Relaxed structures: I-43d Cu15Si4(110) on P63/mmc Zr(0001)

2 cells of Cu15Si4(110) on 15 of Zr(0001), with [1-11] along [5-4-10]; the film is strained by +3.3% and +1.2% in the plane and −1.6% along its normal. The learned potential PET-MAD placed the film on the substrate, for up to three pairs of terminations. DFT then relaxed up to 6 Å on each side of the interface, with the rest of the substrate held and the rest of the film rigid, and the same atoms of each slab alone.

The interface (120 Cu, 32 Si and 75 Zr atoms), relaxed in r2SCAN+rVV10:
227
Lattice="-1.6182 8.4082 0 -16.1816 0 0 0 0 38.4" pbc="T T F"
Zr -14.575 0.934 7.081
Zr -11.339 0.934 7.081
Zr -8.102 0.934 7.081
Zr -4.866 0.934 7.081
Zr -1.63 0.934 7.081
Zr -16.193 3.737 7.081
Zr -12.957 3.737 7.081
Zr -9.72 3.737 7.081
Zr -6.484 3.737 7.081
Zr -3.248 3.737 7.081
Zr -14.575 6.539 7.081
Zr -11.339 6.539 7.081
Zr -8.102 6.539 7.081
Zr -4.866 6.539 7.081
Zr -1.63 6.539 7.081
Zr -16.181 1.866 9.508
Zr -12.944 1.866 9.508
Zr -9.708 1.866 9.508
Zr -6.472 1.866 9.508
Zr -3.236 1.866 9.508
Zr -14.563 4.669 9.508
Zr -11.326 4.669 9.508
Zr -8.09 4.669 9.508
Zr -4.854 4.669 9.508
Zr -1.617 4.669 9.508
Zr -16.181 7.472 9.508
Zr -12.944 7.472 9.508
Zr -9.708 7.472 9.508
Zr -6.472 7.472 9.508
Zr -3.236 7.472 9.508
Zr -14.563 0.934 12.116
Zr -11.327 0.934 12.116
Zr -8.091 0.934 12.116
Zr -4.855 0.934 12.116
Zr -1.618 0.934 12.116
Zr -16.182 3.737 12.116
Zr -12.945 3.737 12.116
Zr -9.709 3.737 12.116
Zr -6.473 3.737 12.116
Zr -3.236 3.737 12.116
Zr -14.563 6.54 12.116
Zr -11.327 6.54 12.116
Zr -8.091 6.54 12.116
Zr -4.854 6.54 12.116
Zr -1.618 6.54 12.116
Zr -8.028 4.715 14.546
Zr -9.656 1.784 14.616
Zr -3.211 1.95 14.626
Zr -6.421 7.402 14.645
Zr -16.246 7.544 14.646
Zr -12.816 1.852 14.722
Zr -6.535 1.865 14.724
Zr -14.604 4.59 14.658
Zr -11.393 4.805 14.681
Zr -3.324 7.438 14.694
Zr -12.899 7.488 14.685
Zr -16.046 1.898 14.802
Zr -1.573 4.593 14.837
Zr -4.788 4.654 14.828
Zr -9.769 7.521 14.815
Zr -9.733 3.679 16.831
Zr -4.768 0.867 16.98
Zr -14.617 6.487 16.975
Zr -1.59 0.954 17.093
Zr -8.13 6.527 17.075
Zr -1.668 6.612 17.13
Zr -11.067 0.867 17.218
Zr -12.898 3.709 17.204
Zr -6.606 3.765 17.253
Zr -14.201 0.854 17.371
Zr -3.246 3.595 17.424
Zr -16.137 3.834 17.497
Zr -4.942 6.509 17.514
Zr -7.892 0.909 17.711
Zr -11.459 6.494 17.679
Cu -9.185 4.897 18.988
Cu -9.815 2.526 19.143
Cu -16.036 1.03 19.178
Cu -5.465 1.983 19.239
Cu -13.81 7.807 19.208
Cu -7.137 7.934 19.246
Cu -3.179 0.767 19.345
Cu -13.891 5.288 19.256
Cu -2.931 7.526 19.301
Cu -14.404 2.909 19.424
Cu -4.98 4.377 19.417
Cu -16.36 6.776 19.415
Cu -1.421 2.751 19.545
Si -7.014 5.537 19.541
Cu -12.138 1.972 19.577
Cu -9.527 7.141 19.598
Cu -11.482 4.381 19.775
Cu -2.284 5.095 19.811
Cu -9.791 0.258 19.917
Cu -7.589 3.143 19.865
Si -13.957 0.59 20.256
Cu -5.202 6.875 20.305
Si -3.523 2.768 20.549
Si -15.969 4.529 20.467
Si -7.137 0.738 20.601
Si -12.255 6.507 20.572
Cu -16.136 0.027 21.338
Cu -9.097 4.62 21.347
Cu -14.744 6.669 21.303
Si -10.486 2.636 21.367
Cu -11.785 0.377 21.494
Cu -4.717 0.551 21.498
Cu -5.818 2.76 21.494
Cu -13.667 4.395 21.531
Cu -7.774 6.82 21.465
Si -3.152 6.755 21.46
Cu -15.316 2.366 21.55
Cu -4.456 4.765 21.664
Cu -10.406 7.376 21.948
Cu -2.258 0.789 21.98
Cu -1.546 3.375 21.951
Cu -17.06 6.083 22.026
Cu -8.153 2.235 22.162
Cu -11.363 4.868 22.31
Cu -6.934 4.711 22.444
Cu -14.12 0.368 22.565
Cu -12.484 2.51 22.593
Cu -5.203 6.954 22.691
Cu -6.861 0.148 23.049
Cu -3.716 2.638 22.977
Cu -12.671 6.88 22.959
Cu -10.106 1.002 23.132
Cu -15.687 4.251 23.096
Cu -2.843 5.221 23.279
Si -16.455 1.638 23.428
Si -9.112 5.899 23.398
Cu -9.724 3.487 23.565
Cu -2.422 7.685 23.553
Cu -6.167 2.402 23.838
Cu -15.075 6.572 23.774
Si -12.315 0.416 23.996
Si -4.394 0.467 23.95
Si -13.272 4.635 23.951
Si -5.14 4.671 23.991
Cu -14.25 2.378 24.308
Cu -6.968 6.582 24.308
Cu -1.603 3.484 24.506
Cu -10.503 7.688 24.506
Si -8.283 1.646 24.58
Si -17.182 5.85 24.58
Cu -14.883 0.017 24.831
Cu -2.15 1.048 24.821
Cu -7.601 4.221 24.831
Cu -11.05 5.253 24.821
Cu -11.881 2.8 25.015
Cu -4.6 7.004 25.015
Cu -4.364 2.71 25.345
Cu -13.264 6.914 25.345
Cu -6.241 0.309 25.509
Cu -15.141 4.513 25.509
Cu -10.499 0.808 25.652
Cu -3.217 5.012 25.652
Cu -16.263 1.992 25.816
Cu -8.982 6.196 25.816
Cu -9.537 3.189 25.965
Cu -2.255 7.393 25.965
Cu -12.866 0.573 26.319
Cu -5.585 4.777 26.319
Cu -6.877 2.524 26.424
Cu -15.777 6.728 26.424
Cu -3.893 0.554 26.474
Cu -12.793 4.758 26.474
Cu -8.329 0.479 26.742
Si -2.405 2.715 26.693
Cu -1.047 4.683 26.742
Si -11.305 6.919 26.693
Cu -14.069 2.673 26.974
Cu -6.788 6.877 26.974
Si -15.169 0.445 27.342
Si -11.503 2.521 27.338
Si -7.888 4.649 27.342
Si -4.221 6.725 27.338
Cu -1.555 0.606 27.558
Cu -10.455 4.81 27.558
Cu -4.678 2.696 27.813
Cu -13.578 6.9 27.813
Si -5.979 0.61 27.874
Si -14.879 4.814 27.874
Cu -10.506 0.488 28.195
Cu -16.33 2.593 28.206
Cu -3.224 4.693 28.195
Cu -9.048 6.797 28.206
Cu -9.273 2.76 28.365
Cu -1.992 6.964 28.365
Cu -13.098 1.107 28.681
Cu -5.816 5.311 28.681
Cu -6.872 2.958 28.838
Cu -12.632 4.021 28.787
Cu -15.772 7.162 28.838
Cu -5.35 8.225 28.787
Cu -2.546 2.402 29.011
Cu -11.446 6.606 29.011
Cu -7.99 0.661 29.097
Cu -16.89 4.865 29.097
Cu -15.408 0.738 29.876
Cu -8.126 4.942 29.876
Cu -11.135 2.138 30.031
Cu -14.734 3.252 30.01
Cu -3.853 6.342 30.031
Cu -7.453 7.457 30.01
Cu -5.191 1.451 30.077
Cu -14.09 5.655 30.077
Si -4.569 3.797 30.179
Si -13.469 8.001 30.179
Cu -1.591 0.281 30.295
Cu -10.491 4.485 30.295
Si -8.797 2.538 30.684
Si -0.75 2.605 30.651
Si -1.516 6.742 30.684
Si -9.65 6.809 30.651
Cu -9.679 0.191 30.807
Cu -2.397 4.395 30.807
Cu -13.271 1.521 31.063
Cu -5.989 5.725 31.063
Cu -6.624 3.248 31.215
Si -12.699 3.875 31.17
Cu -15.524 7.452 31.215
Si -5.417 8.079 31.17
Cu -7.285 0.736 31.348
Cu -3.103 1.983 31.293
Cu -16.184 4.94 31.348
Cu -12.003 6.187 31.293

The strained slab of I-43d Cu15Si4(110) alone (120 Cu and 32 Si atoms), relaxed in r2SCAN+rVV10:
152
Lattice="-1.6182 8.4082 0 -16.1816 0 0 0 0 25.6" pbc="T T F"
Cu -0.191 0.559 6.562
Cu -9.088 4.763 6.563
Cu -10.542 2.526 6.717
Cu -3.263 6.731 6.718
Cu -11.893 0.253 7.017
Cu -15.077 2.712 6.982
Cu -4.612 4.46 7.017
Cu -7.795 6.918 6.982
Cu -4.93 0.678 7.152
Cu -13.828 4.877 7.156
Cu -1.276 2.668 7.344
Cu -10.175 6.871 7.345
Cu -2.49 0.472 7.566
Cu -8.226 2.699 7.585
Cu -11.387 4.674 7.566
Cu -17.13 6.906 7.587
Si -14.209 0.583 7.675
Si -6.927 4.788 7.676
Cu -12.757 2.574 7.82
Cu -5.476 6.78 7.822
Cu -9.641 0.617 8.096
Si -3.512 2.56 8.139
Cu -2.358 4.822 8.096
Si -12.412 6.761 8.141
Si -7.133 0.395 8.152
Si -16.033 4.598 8.152
Cu -5.935 2.663 8.46
Cu -14.835 6.868 8.455
Cu -0.295 0.63 8.937
Cu -9.194 4.828 8.938
Si -10.485 2.714 9.005
Si -3.202 6.92 9.005
Cu -12.037 0.562 9.328
Cu -4.753 4.765 9.328
Cu -14.828 2.479 9.384
Cu -7.55 6.682 9.384
Cu -4.874 0.615 9.483
Cu -13.778 4.827 9.488
Cu -1.495 3.134 9.705
Cu -10.392 7.34 9.706
Cu -8.113 1.939 9.85
Cu -17.01 6.141 9.851
Cu -14.373 0.153 10.105
Cu -2.452 0.785 10.06
Cu -7.09 4.357 10.105
Cu -11.352 4.992 10.059
Cu -12.443 2.755 10.342
Cu -5.161 6.956 10.343
Cu -3.835 2.791 10.559
Cu -12.733 6.999 10.561
Cu -10.194 1.018 10.841
Cu -15.766 4.199 10.814
Cu -2.912 5.222 10.841
Cu -8.482 8.406 10.813
Si -16.369 1.661 11.134
Si -9.088 5.865 11.134
Cu -9.648 3.483 11.163
Cu -2.363 7.687 11.162
Cu -6.135 2.339 11.37
Cu -15.034 6.542 11.369
Si -12.474 0.456 11.676
Si -4.351 0.481 11.741
Si -13.25 4.685 11.742
Si -5.192 4.66 11.676
Cu -14.235 2.377 11.992
Cu -6.953 6.581 11.992
Cu -1.588 3.483 12.19
Cu -10.488 7.687 12.19
Si -8.268 1.645 12.264
Si -17.168 5.849 12.264
Cu -14.868 0.016 12.515
Cu -2.135 1.048 12.505
Cu -7.587 4.22 12.515
Cu -11.035 5.252 12.505
Cu -11.867 2.799 12.699
Cu -4.585 7.003 12.699
Cu -4.349 2.709 13.029
Cu -13.249 6.913 13.029
Cu -6.226 0.308 13.193
Cu -15.126 4.512 13.193
Cu -10.484 0.807 13.336
Cu -3.202 5.011 13.336
Cu -16.248 1.99 13.5
Cu -8.967 6.195 13.5
Cu -9.522 3.188 13.649
Cu -2.24 7.392 13.649
Cu -12.852 0.572 14.003
Cu -5.57 4.776 14.003
Cu -6.862 2.523 14.108
Cu -15.762 6.727 14.108
Cu -3.878 0.553 14.158
Cu -12.778 4.757 14.158
Cu -8.314 0.478 14.426
Si -2.39 2.714 14.377
Cu -1.033 4.682 14.426
Si -11.29 6.918 14.377
Cu -14.054 2.672 14.658
Cu -6.773 6.876 14.658
Si -15.155 0.444 15.026
Si -11.488 2.52 15.022
Si -7.873 4.648 15.026
Si -4.206 6.724 15.022
Cu -1.54 0.605 15.242
Cu -10.44 4.809 15.242
Cu -4.663 2.695 15.497
Cu -13.563 6.899 15.497
Si -5.964 0.609 15.558
Si -14.864 4.813 15.558
Cu -10.491 0.487 15.879
Cu -16.315 2.592 15.89
Cu -3.209 4.692 15.879
Cu -9.033 6.796 15.89
Cu -9.259 2.759 16.049
Cu -1.977 6.963 16.049
Cu -13.084 1.106 16.365
Cu -5.802 5.31 16.365
Cu -6.857 2.957 16.522
Cu -12.617 4.019 16.471
Cu -15.757 7.161 16.522
Cu -5.335 8.224 16.471
Cu -2.531 2.401 16.695
Cu -11.431 6.605 16.695
Cu -7.975 0.66 16.782
Cu -16.875 4.864 16.782
Cu -15.393 0.737 17.561
Cu -8.111 4.941 17.561
Cu -11.12 2.137 17.715
Cu -14.72 3.252 17.694
Cu -3.839 6.341 17.715
Cu -7.438 7.456 17.694
Cu -5.176 1.45 17.761
Cu -14.076 5.654 17.761
Si -4.554 3.796 17.863
Si -13.454 8 17.863
Cu -1.576 0.28 17.979
Cu -10.476 4.484 17.979
Si -0.735 2.604 18.335
Si -9.635 6.808 18.335
Si -8.782 2.537 18.368
Si -1.501 6.741 18.368
Cu -9.664 0.19 18.491
Cu -2.383 4.394 18.491
Cu -13.256 1.52 18.748
Cu -5.974 5.724 18.748
Cu -6.609 3.247 18.899
Si -12.684 3.874 18.854
Cu -15.509 7.451 18.899
Si -5.402 8.078 18.854
Cu -7.27 0.735 19.032
Cu -3.088 1.982 18.977
Cu -16.17 4.939 19.032
Cu -11.988 6.186 18.977

The interface (120 Cu, 32 Si and 75 Zr atoms), relaxed in r2SCAN+rVV10:
227
Lattice="-1.6182 8.4082 0 -16.1816 0 0 0 0 38.4" pbc="T T F"
Zr -14.575 0.934 7.015
Zr -11.339 0.934 7.015
Zr -8.102 0.934 7.015
Zr -4.866 0.934 7.015
Zr -1.63 0.934 7.015
Zr -16.193 3.737 7.015
Zr -12.957 3.737 7.015
Zr -9.72 3.737 7.015
Zr -6.484 3.737 7.015
Zr -3.248 3.737 7.015
Zr -14.575 6.539 7.015
Zr -11.339 6.539 7.015
Zr -8.102 6.539 7.015
Zr -4.866 6.539 7.015
Zr -1.63 6.539 7.015
Zr -16.181 1.866 9.441
Zr -12.944 1.866 9.441
Zr -9.708 1.866 9.441
Zr -6.472 1.866 9.441
Zr -3.236 1.866 9.441
Zr -14.563 4.669 9.441
Zr -11.326 4.669 9.441
Zr -8.09 4.669 9.441
Zr -4.854 4.669 9.441
Zr -1.617 4.669 9.441
Zr -16.181 7.472 9.441
Zr -12.944 7.472 9.441
Zr -9.708 7.472 9.441
Zr -6.472 7.472 9.441
Zr -3.236 7.472 9.441
Zr -14.563 0.934 12.05
Zr -11.327 0.934 12.05
Zr -8.091 0.934 12.05
Zr -4.855 0.934 12.05
Zr -1.618 0.934 12.05
Zr -16.182 3.737 12.05
Zr -12.945 3.737 12.05
Zr -9.709 3.737 12.05
Zr -6.473 3.737 12.05
Zr -3.236 3.737 12.05
Zr -14.563 6.54 12.05
Zr -11.327 6.54 12.05
Zr -8.091 6.54 12.05
Zr -4.854 6.54 12.05
Zr -1.618 6.54 12.05
Zr -12.951 1.912 14.514
Zr -16.103 7.533 14.5
Zr -3.217 1.831 14.567
Zr -1.651 4.531 14.577
Zr -14.702 4.694 14.645
Zr -11.299 4.759 14.592
Zr -12.982 7.515 14.556
Zr -3.277 7.532 14.617
Zr -16.228 1.925 14.691
Zr -6.508 1.925 14.665
Zr -4.799 4.642 14.68
Zr -8.069 4.667 14.711
Zr -6.452 7.294 14.709
Zr -9.572 7.538 14.653
Zr -9.733 1.805 14.77
Zr -1.42 6.408 16.804
Zr -4.764 0.808 16.989
Zr -14.634 0.901 16.994
Zr -12.969 3.765 16.962
Zr -11.393 6.949 16.998
Zr -3.144 3.592 17.14
Zr -11.705 0.964 17.203
Zr -9.819 3.89 17.175
Zr -14.539 6.462 17.16
Zr -1.524 0.932 17.282
Zr -6.377 3.763 17.325
Zr -4.507 6.459 17.284
Zr -7.923 0.988 17.371
Zr -8.252 6.61 17.41
Zr -16.093 3.745 17.644
Cu -11.847 5.218 18.902
Cu -9.972 0.868 19.133
Cu -2.293 5.206 19.095
Si -1.725 7.61 19.136
Cu -3.313 0.304 19.205
Cu -13.646 2.432 19.172
Cu -4.41 2.506 19.268
Si -8.684 2.843 19.308
Cu -6.235 6.696 19.276
Cu -15.495 8.201 19.327
Cu -15.796 1.528 19.385
Cu -7.682 4.883 19.419
Cu -13.14 7.301 19.416
Si -5.762 0.476 19.476
Cu -11.197 2.973 19.539
Si -14.107 4.85 19.503
Si -1.764 2.758 19.597
Si -10.462 7.145 19.569
Si -4.978 4.721 19.72
Cu -16.201 5.896 19.66
Si -12.159 1.004 20.328
Cu -3.861 6.719 20.26
Cu -7.898 0.792 20.422
Cu -6.585 2.894 20.436
Cu -9.88 4.898 20.414
Cu -1.314 0.566 20.619
Cu -15.801 3.569 20.669
Cu -8.299 6.998 20.651
Cu -2.896 4.259 21.183
Cu -12.344 5.798 21.172
Cu -3.466 1.591 21.262
Cu -10.112 0.04 21.373
Cu -13.189 3.397 21.378
Cu -1.648 6.918 21.416
Cu -14.32 1.031 21.522
Cu -5.912 7.602 21.502
Cu -9.228 2.688 21.553
Cu -6.702 5.201 21.637
Cu -5.86 1.018 21.92
Cu -14.686 5.416 21.901
Cu -1.363 2.491 22.147
Cu -13.944 7.781 22.121
Cu -4.943 3.417 22.191
Cu -10.246 6.666 22.156
Si -11.062 4.167 22.444
Cu -11.595 1.791 22.521
Cu -4.356 5.834 22.548
Si -3.807 8.199 22.555
Cu -16.994 4.859 22.674
Cu -8.173 0.659 22.9
Si -7.152 2.938 22.961
Si -15.194 2.962 22.959
Si -16.047 7.169 22.982
Si -7.883 7.156 23.037
Cu -8.832 4.855 23.11
Cu -16.173 0.649 23.206
Cu -3.52 1.754 23.625
Si -2.92 4.098 23.6
Cu -12.429 5.99 23.567
Si -11.888 8.318 23.684
Cu -2.235 6.694 23.821
Cu -9.542 2.586 23.917
Cu -12.995 3.539 23.855
Cu -5.692 7.688 23.932
Cu -13.831 1.06 23.984
Cu -6.576 5.241 24.064
Cu -6.291 0.984 24.368
Cu -15.191 5.188 24.368
Cu -0.887 2.787 24.532
Cu -9.787 6.991 24.532
Cu -5.145 3.286 24.676
Cu -14.044 7.49 24.676
Cu -2.009 0.266 24.839
Cu -10.909 4.47 24.839
Cu -11.465 1.463 24.988
Cu -4.183 5.667 24.988
Cu -7.512 3.052 25.342
Cu -16.412 7.256 25.342
Cu -8.818 0.799 25.515
Cu -14.708 3.02 25.509
Cu -1.536 5.003 25.515
Cu -7.426 7.224 25.509
Si -4.328 0.972 25.767
Cu -2.982 2.986 25.849
Si -13.228 5.176 25.767
Cu -11.882 7.191 25.849
Cu -16.009 0.956 26.032
Cu -8.727 5.16 26.032
Si -9.809 2.899 26.323
Si -2.527 7.103 26.323
Si -13.449 0.796 26.378
Si -6.168 5 26.378
Cu -12.356 3.072 26.652
Cu -5.074 7.276 26.652
Cu -6.6 0.887 26.823
Cu -15.5 5.091 26.823
Si -0.694 3.078 26.882
Si -9.594 7.282 26.882
Cu -2.217 0.967 27.204
Cu -5.129 2.889 27.183
Cu -11.117 5.171 27.204
Cu -14.029 7.093 27.183
Cu -11.167 0.992 27.431
Cu -3.885 5.196 27.431
Cu -7.86 3.578 27.705
Cu -16.76 7.782 27.705
Cu -14.469 2.421 27.899
Cu -7.187 6.626 27.899
Cu -8.786 1.242 27.965
Cu -1.504 5.446 27.965
Cu -4.5 0.661 28.175
Cu -13.4 4.865 28.175
Cu -2.622 3.148 28.312
Cu -11.522 7.352 28.312
Cu -10.252 3.225 28.551
Cu -2.97 7.429 28.551
Cu -13.192 0.41 28.733
Cu -0.362 1.39 28.688
Cu -5.91 4.614 28.733
Cu -9.262 5.594 28.688
Si -6.595 2.031 29.006
Cu -16.117 3.873 29.032
Si -15.495 6.235 29.006
Cu -8.835 8.077 29.032
Cu -12.476 2.697 29.558
Cu -5.194 6.901 29.558
Si -2.676 0.903 29.846
Si -11.576 5.107 29.846
Si -10.833 0.858 29.853
Cu -4.464 2.705 29.914
Si -3.551 5.062 29.853
Cu -13.364 6.909 29.914
Cu -7.964 3.861 30.228
Cu -16.864 8.065 30.228
Si -14.694 2.079 30.341
Si -7.412 6.284 30.341
Cu -5.037 0.258 30.483
Cu -8.61 1.405 30.456
Cu -13.937 4.462 30.483
Cu -1.328 5.609 30.456
Cu -2.16 3.248 30.685
Cu -11.06 7.452 30.685
Cu -10.348 3.172 30.881
Cu -3.066 7.377 30.881
Cu -12.96 0.469 31.049
Cu -5.678 4.673 31.049
Cu -0.67 1.357 31.096
Cu -9.57 5.561 31.096
Cu -6.447 2.151 31.307
Cu -15.347 6.355 31.307
Cu -16.068 3.762 31.437
Cu -8.786 7.966 31.437

The strained slab of I-43d Cu15Si4(110) alone (120 Cu and 32 Si atoms), relaxed in r2SCAN+rVV10:
152
Lattice="-1.6182 8.4082 0 -16.1816 0 0 0 0 25.6" pbc="T T F"
Cu -2.996 0.828 6.587
Cu -10.099 0.965 6.592
Cu -11.897 5.029 6.588
Cu -2.819 5.169 6.592
Cu -13.327 2.879 6.727
Cu -6.045 7.087 6.726
Si -8.841 3.011 6.756
Si -1.557 7.213 6.756
Cu -14.725 0.754 6.859
Cu -7.442 4.957 6.86
Cu -4.154 3.033 7.091
Cu -13.054 7.236 7.087
Si -5.32 0.826 7.211
Si -1.733 2.935 7.247
Si -14.224 5.029 7.209
Si -10.636 7.137 7.247
Cu -7.839 0.866 7.585
Cu -16.741 5.071 7.587
Si -12.386 0.898 7.667
Si -5.106 5.105 7.668
Cu -11.042 2.913 7.811
Cu -3.76 7.118 7.811
Cu -0.807 0.809 7.941
Cu -6.547 2.91 7.883
Cu -9.706 5.014 7.941
Cu -15.446 7.115 7.882
Cu -15.542 2.96 8.02
Cu -8.259 7.164 8.018
Cu -3.391 1.49 8.819
Cu -12.29 5.699 8.819
Cu -10.045 0.285 8.869
Cu -2.764 4.49 8.869
Cu -8.89 2.871 9.117
Cu -13.224 3.356 9.08
Cu -1.608 7.075 9.117
Cu -5.944 7.556 9.08
Cu -14.27 0.955 9.248
Cu -6.99 5.154 9.249
Cu -5.795 1.072 9.532
Cu -14.694 5.278 9.533
Cu -1.335 2.536 9.697
Cu -4.889 3.495 9.685
Cu -10.232 6.74 9.696
Cu -13.79 7.7 9.685
Si -10.975 4.099 10.01
Si -3.694 8.303 10.009
Cu -11.679 1.718 10.063
Cu -4.398 5.922 10.063
Cu -8.091 0.691 10.347
Cu -16.99 4.895 10.347
Si -15.17 2.989 10.549
Si -7.05 2.96 10.585
Si -15.95 7.166 10.584
Si -7.889 7.191 10.55
Cu -16.145 0.707 10.893
Cu -8.864 4.91 10.894
Cu -3.479 1.804 11.187
Si -2.936 4.149 11.198
Cu -12.379 6.008 11.188
Si -11.835 8.353 11.197
Cu -9.54 2.545 11.424
Cu -2.258 6.75 11.423
Cu -12.928 3.532 11.495
Cu -5.647 7.737 11.495
Cu -13.816 1.111 11.636
Cu -6.534 5.315 11.636
Cu -6.271 1.021 11.936
Cu -15.17 5.225 11.936
Cu -0.866 2.824 12.1
Cu -9.766 7.028 12.1
Cu -5.124 3.323 12.244
Cu -14.024 7.527 12.244
Cu -1.988 0.302 12.407
Cu -10.888 4.507 12.407
Cu -11.444 1.5 12.556
Cu -4.162 5.704 12.556
Cu -7.492 3.088 12.91
Cu -16.391 7.292 12.91
Cu -8.797 0.835 13.083
Cu -14.687 3.056 13.077
Cu -1.515 5.04 13.083
Cu -7.406 7.261 13.077
Si -4.308 1.009 13.335
Si -13.207 5.213 13.335
Cu -2.961 3.023 13.417
Cu -11.861 7.227 13.417
Cu -15.988 0.992 13.6
Cu -8.707 5.196 13.6
Si -13.428 0.833 13.946
Si -9.788 2.935 13.892
Si -6.147 5.037 13.946
Si -2.506 7.139 13.892
Cu -12.335 3.109 14.22
Cu -5.053 7.313 14.22
Cu -6.579 0.924 14.391
Cu -15.479 5.128 14.391
Si -0.673 3.115 14.451
Si -9.573 7.319 14.451
Cu -2.196 1.004 14.773
Cu -5.108 2.926 14.752
Cu -11.096 5.208 14.773
Cu -14.008 7.13 14.752
Cu -11.146 1.029 14.999
Cu -3.864 5.233 14.999
Cu -7.839 3.614 15.274
Cu -16.739 7.818 15.274
Cu -8.765 1.279 15.534
Cu -14.448 2.458 15.467
Cu -1.483 5.483 15.534
Cu -7.166 6.662 15.467
Cu -4.48 0.698 15.743
Cu -13.379 4.902 15.743
Cu -2.601 3.184 15.88
Cu -11.501 7.388 15.88
Cu -10.231 3.261 16.119
Cu -2.949 7.465 16.119
Cu -13.171 0.447 16.301
Cu -0.341 1.427 16.256
Cu -5.889 4.651 16.301
Cu -9.241 5.631 16.256
Si -6.574 2.067 16.574
Cu -16.096 3.91 16.6
Si -15.474 6.271 16.574
Cu -8.815 8.114 16.6
Cu -12.455 2.734 17.126
Cu -5.173 6.938 17.126
Si -10.812 0.895 17.422
Si -2.655 0.94 17.414
Si -11.555 5.144 17.414
Si -3.53 5.099 17.422
Cu -4.443 2.741 17.482
Cu -13.343 6.945 17.482
Cu -7.943 3.898 17.797
Cu -16.843 8.102 17.797
Si -14.673 2.116 17.91
Si -7.391 6.32 17.91
Cu -8.589 1.442 18.024
Cu -1.307 5.646 18.024
Cu -5.016 0.295 18.052
Cu -13.916 4.499 18.052
Cu -2.139 3.285 18.253
Cu -11.039 7.489 18.253
Cu -10.327 3.209 18.449
Cu -3.045 7.413 18.449
Cu -12.939 0.505 18.618
Cu -5.657 4.71 18.618
Cu -0.649 1.394 18.664
Cu -9.549 5.598 18.664
Cu -6.426 2.188 18.875
Cu -15.326 6.392 18.875
Cu -16.047 3.798 19.005
Cu -8.765 8.002 19.005
